Relaxed surfaces of Hg4Te3S (P-4m2)

Miller indices refer to the conventional cell with roughly a = 4.6 Å, c = 13.0 Å. A slab's termination, or an adsorbate's site, needn't be the most stable one. Unless it was free, the lattice is the bulk crystal's, which may come from another functional.

A (110) slab (12 Hg, 3 S and 9 Te atoms), relaxed in RPBE with the first 14 atoms held:
24
Lattice="6.5964 0 0 0 13.147 0 0 0 24.1547" pbc="T T F"
Hg 1.627 1.782 7.073
Te 6.448 9.804 7.34
Te 3.474 13.001 7.274
Te 6.35 3.661 7.398
Hg 1.804 8.005 7.377
S 3.44 6.363 7.855
Hg 1.61 11.497 9.009
Hg 4.922 1.676 9.097
Hg 1.556 4.943 9.314
Hg 5.037 8.032 9.255
Te 0.007 0 10.827
S 0.015 6.574 10.827
Te 3.294 9.84 10.765
Te 3.294 3.307 10.89
Hg 1.554 8.204 12.34
Hg 5.041 5.117 12.401
Hg 1.609 1.652 12.641
Hg 4.922 11.469 12.557
S 3.439 6.782 13.798
Te 6.446 3.342 14.316
Hg 1.801 5.142 14.277
Te 6.349 9.486 14.255
Te 3.474 0.146 14.378
Hg 1.627 11.366 14.579

A (110) slab with CO added as an adsorbate (1 C, 12 Hg, 1 O, 3 S and 9 Te atoms), relaxed in RPBE with the first 14 atoms held:
26
Lattice="6.5964 0 0 0 13.147 0 0 0 24.1547" pbc="T T F"
Hg 1.627 1.782 7.073
Te 6.448 9.804 7.34
Te 3.474 13.001 7.274
Te 6.35 3.661 7.398
Hg 1.804 8.005 7.377
S 3.44 6.363 7.855
Hg 1.61 11.497 9.009
Hg 4.922 1.676 9.097
Hg 1.556 4.943 9.314
Hg 5.037 8.032 9.255
Te 0.007 0 10.827
S 0.015 6.574 10.827
Te 3.294 9.84 10.765
Te 3.294 3.307 10.89
Hg 1.554 8.202 12.336
Hg 5.038 5.114 12.404
Hg 1.614 1.644 12.641
Hg 4.923 11.468 12.561
S 3.441 6.784 13.801
Te 6.45 3.339 14.315
Hg 1.805 5.139 14.276
Te 6.354 9.486 14.256
Te 3.475 0.149 14.379
Hg 1.633 11.364 14.587
C 3.383 9.541 18.015
O 3.984 8.91 18.749
